Relaxed surfaces of OsSbTe (P21/c)

Miller indices refer to the conventional cell with roughly a = 6.6 Å, b = 6.6 Å, c = 6.8 Å, beta = 114.3°. A slab's termination, or an adsorbate's site, needn't be the most stable one. Unless it was free, the lattice is the bulk crystal's, which may come from another functional.

A (100) slab (8 Os, 8 Sb and 8 Te atoms), relaxed in RPBE:
24
Lattice="6.6558 0 0 0 6.8452 0 0 0 24.8604" pbc="T T F"
Te 5.767 3.279 7.229
Te 4.217 6.702 7.229
Os 6.559 0.867 8.054
Os 3.425 4.289 8.054
Sb 2.327 1.891 8.352
Sb 1.001 5.314 8.352
Sb 5.662 1.588 10.331
Sb 4.322 5.011 10.331
Os 3.295 2.621 10.753
Os 0.033 6.044 10.753
Te 2.473 0.138 11.503
Te 0.855 3.56 11.503
Te 4.182 2.589 13.357
Te 5.801 6.011 13.357
Os 3.361 0.105 14.107
Os 6.623 3.527 14.107
Sb 0.994 1.138 14.529
Sb 2.334 4.56 14.529
Sb 4.329 0.835 16.509
Sb 5.655 4.258 16.509
Os 0.097 1.859 16.807
Os 3.231 5.282 16.807
Te 2.439 2.87 17.631
Te 0.889 6.292 17.631

A (100) slab with H added as an adsorbate (1 H, 8 Os, 8 Sb and 8 Te atoms), relaxed in RPBE with the first 16 atoms held:
25
Lattice="6.6558 0 0 0 6.8452 0 0 0 24.8604" pbc="T T F"
Te 5.767 3.279 5.979
Te 4.217 6.702 5.979
Os 6.559 0.867 6.804
Os 3.425 4.289 6.804
Sb 2.327 1.891 7.102
Sb 1.001 5.314 7.102
Sb 5.662 1.588 9.081
Sb 4.322 5.011 9.081
Os 3.295 2.621 9.503
Os 0.033 6.044 9.503
Te 2.473 0.138 10.253
Te 0.855 3.56 10.253
Te 4.182 2.589 12.107
Te 5.801 6.011 12.107
Os 3.361 0.105 12.857
Os 6.623 3.527 12.857
Sb 0.994 1.143 13.302
Sb 2.325 4.565 13.258
Sb 4.33 0.922 15.252
Sb 5.679 4.341 15.301
Os 3.23 5.379 15.503
Os 0.069 1.988 15.61
Te 2.445 2.968 16.339
Te 0.942 6.344 16.418
H 6.349 1.978 17.208

A (100) slab with H added as an adsorbate (1 H, 8 Os, 8 Sb and 8 Te atoms, net moment 1 μB), relaxed in RPBE with the first 16 atoms held:
25
Lattice="6.6558 0 0 0 6.8452 0 0 0 24.8604" pbc="T T F"
Te 5.767 3.279 5.979
Te 4.217 6.702 5.979
Os 6.559 0.867 6.804
Os 3.425 4.289 6.804
Sb 2.327 1.891 7.102
Sb 1.001 5.314 7.102
Sb 5.662 1.588 9.081
Sb 4.322 5.011 9.081
Os 3.295 2.621 9.503
Os 0.033 6.044 9.503
Te 2.473 0.138 10.253
Te 0.855 3.56 10.253
Te 4.182 2.589 12.107
Te 5.801 6.011 12.107
Os 3.361 0.105 12.857
Os 6.623 3.527 12.857
Sb 1.048 1.185 13.207
Sb 2.323 4.564 13.307
H 6.061 0.578 14.529
Sb 5.603 4.21 15.277
Sb 4.111 0.827 15.391
Os 6.633 1.736 15.521
Os 3.17 5.211 15.613
Te 2.277 2.855 16.483
Te 0.833 6.205 16.501
